Relaxed structures: P42/mnm TiO2(100) on Pbcn AlTaO4(010)

3 cells of TiO2(100) on 2 of AlTaO4(010), with [010] along [001]; the film is strained by +3.5% and +0.6% in the plane and −2.4% along its normal. The learned potential PET-MAD placed the film on the substrate, for up to three pairs of terminations. DFT then relaxed up to 6 Å on each side of the interface, with the rest of the substrate held and the rest of the film rigid, and the same atoms of each slab alone.

The interface (16 Al, 112 O, 16 Ta and 24 Ti atoms), relaxed in r2SCAN+rVV10:
168
Lattice="0 4.7488 0 -8.925 0 0 0 0 53.76" pbc="T T F"
O -5.641 2.503 6.678
O -1.179 2.503 6.678
O -7.745 4.622 6.677
O -3.282 4.622 6.677
Al -4.462 1.188 7.039
Al 0 1.188 7.039
Ta -6.694 3.562 7.86
Ta -2.231 3.562 7.86
O -5.427 0.291 8.22
O -0.965 0.291 8.22
O -7.96 2.085 8.219
O -3.498 2.085 8.219
O -5.701 2.721 9.598
O -1.238 2.721 9.598
O -7.687 4.404 9.598
O -3.224 4.404 9.598
Ta -4.463 1.187 9.899
Ta -0.001 1.187 9.899
Al -6.694 3.561 10.966
Al -2.232 3.561 10.966
O -5.65 0.355 11.106
O -1.188 0.355 11.106
O -7.735 2.018 11.104
O -3.273 2.018 11.104
O -5.655 2.737 12.383
O -1.193 2.737 12.383
O -7.732 4.386 12.383
O -3.27 4.386 12.383
Al -6.694 1.187 12.471
Al -2.231 1.187 12.471
Ta -4.463 3.562 13.634
Ta 0 3.562 13.634
O -5.683 0.387 13.848
O -1.221 0.387 13.848
O -7.704 1.987 13.848
O -3.242 1.987 13.848
O -5.473 2.762 15.262
O -1.01 2.762 15.262
O -7.915 4.362 15.262
O -3.452 4.362 15.262
Ta -6.694 1.187 15.476
Ta -2.231 1.187 15.476
Al -4.463 3.562 16.64
Al 0 3.562 16.64
O -5.501 0.363 16.727
O -1.039 0.363 16.727
O -7.886 2.011 16.727
O -3.424 2.011 16.727
O -5.501 2.737 18.013
O -1.039 2.737 18.013
O -7.886 4.386 18.013
O -3.424 4.386 18.013
Al -4.463 1.187 18.1
Al 0 1.187 18.1
Ta -6.694 3.562 19.264
Ta -2.231 3.562 19.264
O -5.473 0.387 19.478
O -1.01 0.387 19.478
O -7.915 1.987 19.478
O -3.452 1.987 19.478
O -5.683 2.762 20.891
O -1.221 2.762 20.891
O -7.704 4.362 20.891
O -3.242 4.362 20.891
Ta -4.463 1.187 21.105
Ta 0 1.187 21.105
Al -6.694 3.562 22.269
Al -2.231 3.562 22.269
O -5.655 0.363 22.357
O -1.193 0.363 22.357
O -7.732 2.011 22.357
O -3.27 2.011 22.357
O -5.657 2.732 23.628
O -3.261 4.389 23.638
Al -6.713 1.195 23.746
Al -2.211 1.182 23.745
O -1.181 2.744 23.67
O -7.739 4.381 23.659
Ta -8.92 3.579 24.914
Ta -4.481 3.569 24.859
O -5.669 0.378 25.072
O -1.195 0.387 25.125
O -7.711 1.995 25.125
O -3.231 1.998 25.102
O -5.46 2.783 26.505
O -3.396 4.368 26.477
O -0.974 2.737 26.638
O -7.97 4.361 26.641
Ta -6.616 1.167 26.787
Ta -2.315 1.242 26.759
Al -4.376 3.615 27.803
O -5.479 0.278 27.907
O -3.484 2.077 27.852
Al -8.72 3.281 27.859
O -7.673 1.922 28.106
O -1.461 0.586 28.416
O -3.511 3.994 29.421
O -0.16 3.651 29.558
O -6.272 3.687 29.796
Ti -1.784 4.702 30.063
Ti -7.694 4.401 30.647
Ti -4.82 4.494 30.671
O -3.231 0.877 31.204
O -0.354 0.855 31.152
O -6.275 0.906 31.28
O -1.796 3.11 31.736
O -7.748 3.143 31.936
O -4.746 3.156 31.89
Ti -3.215 2.172 32.601
Ti -0.398 2.158 32.576
Ti -6.268 2.06 32.833
O -7.754 1.208 33.561
O -4.756 1.219 33.558
O -1.785 1.283 33.552
O -3.27 3.643 34.038
O -0.316 3.639 34.039
O -6.248 3.607 34.059
Ti -7.74 4.502 34.936
Ti -4.765 4.502 34.936
Ti -1.79 4.502 34.936
O -6.252 0.646 35.842
O -3.277 0.646 35.842
O -0.302 0.646 35.842
O -7.74 3.021 36.268
O -4.765 3.021 36.268
O -1.79 3.021 36.268
Ti -6.252 2.128 37.173
Ti -3.277 2.128 37.173
Ti -0.302 2.128 37.173
O -7.74 1.234 38.079
O -4.765 1.234 38.079
O -1.79 1.234 38.079
O -6.253 3.61 38.504
O -3.277 3.61 38.504
O -0.302 3.61 38.504
Ti -7.74 4.502 39.411
Ti -4.765 4.502 39.411
Ti -1.79 4.502 39.411
O -6.252 0.646 40.318
O -3.277 0.646 40.318
O -0.302 0.646 40.318
O -7.74 3.021 40.743
O -4.765 3.021 40.743
O -1.79 3.021 40.743
Ti -6.252 2.128 41.649
Ti -3.277 2.128 41.649
Ti -0.302 2.128 41.649
O -7.74 1.304 42.57
O -4.765 1.304 42.57
O -1.79 1.304 42.57
O -6.253 3.673 42.992
O -3.278 3.673 42.992
O -0.303 3.673 42.992
Ti -7.751 4.462 43.903
Ti -4.776 4.462 43.903
Ti -1.801 4.462 43.903
O -6.251 0.738 44.808
O -3.276 0.738 44.808
O -0.301 0.738 44.808
O -7.736 3.236 45.286
O -4.761 3.236 45.286
O -1.786 3.236 45.286
Ti -6.255 2.033 46.091
Ti -3.28 2.033 46.091
Ti -0.305 2.033 46.091
O -7.74 1.579 47.076
O -4.765 1.579 47.076
O -1.79 1.579 47.076

The strained slab of P42/mnm TiO2(100) alone (48 O and 24 Ti atoms), relaxed in r2SCAN+rVV10:
72
Lattice="0 4.7488 0 -8.925 0 0 0 0 30.72" pbc="T T F"
O -6.247 3.948 6.573
O -3.272 3.948 6.573
O -0.297 3.948 6.573
Ti -7.735 4.395 7.558
Ti -4.76 4.396 7.558
Ti -1.785 4.395 7.558
O -6.247 0.83 8.383
O -3.272 0.83 8.383
O -0.297 0.83 8.383
O -7.735 3.093 8.846
O -4.76 3.093 8.846
O -1.785 3.093 8.846
Ti -6.252 2.079 9.75
Ti -3.277 2.079 9.75
Ti -0.302 2.078 9.751
O -7.736 1.287 10.669
O -4.761 1.287 10.669
O -1.786 1.287 10.669
O -6.247 3.663 11.083
O -3.272 3.663 11.083
O -0.297 3.663 11.083
Ti -7.735 4.492 12.005
Ti -4.76 4.492 12.005
Ti -1.785 4.492 12.005
O -6.247 0.636 12.911
O -3.272 0.636 12.911
O -0.297 0.636 12.911
O -7.735 3.011 13.337
O -4.76 3.011 13.337
O -1.785 3.011 13.337
Ti -6.247 2.118 14.242
Ti -3.272 2.118 14.242
Ti -0.297 2.118 14.242
O -7.735 1.224 15.148
O -4.76 1.224 15.148
O -1.785 1.224 15.148
O -6.247 3.6 15.573
O -3.272 3.6 15.573
O -0.297 3.6 15.573
Ti -7.735 4.492 16.48
Ti -4.76 4.492 16.48
Ti -1.785 4.492 16.48
O -6.247 0.636 17.387
O -3.272 0.636 17.387
O -0.297 0.636 17.387
O -7.735 3.011 17.812
O -4.76 3.011 17.812
O -1.785 3.011 17.812
Ti -6.247 2.118 18.718
Ti -3.272 2.118 18.718
Ti -0.297 2.118 18.718
O -7.734 1.294 19.639
O -4.759 1.294 19.639
O -1.784 1.294 19.639
O -6.248 3.663 20.061
O -3.273 3.663 20.061
O -0.298 3.663 20.061
Ti -7.745 4.452 20.972
Ti -4.77 4.452 20.972
Ti -1.796 4.452 20.972
O -6.246 0.728 21.877
O -3.271 0.728 21.877
O -0.296 0.728 21.877
O -7.731 3.226 22.355
O -4.755 3.226 22.355
O -1.78 3.226 22.355
Ti -6.25 2.023 23.161
Ti -3.275 2.023 23.161
Ti -0.3 2.023 23.161
O -7.735 1.569 24.145
O -4.76 1.569 24.145
O -1.785 1.569 24.145
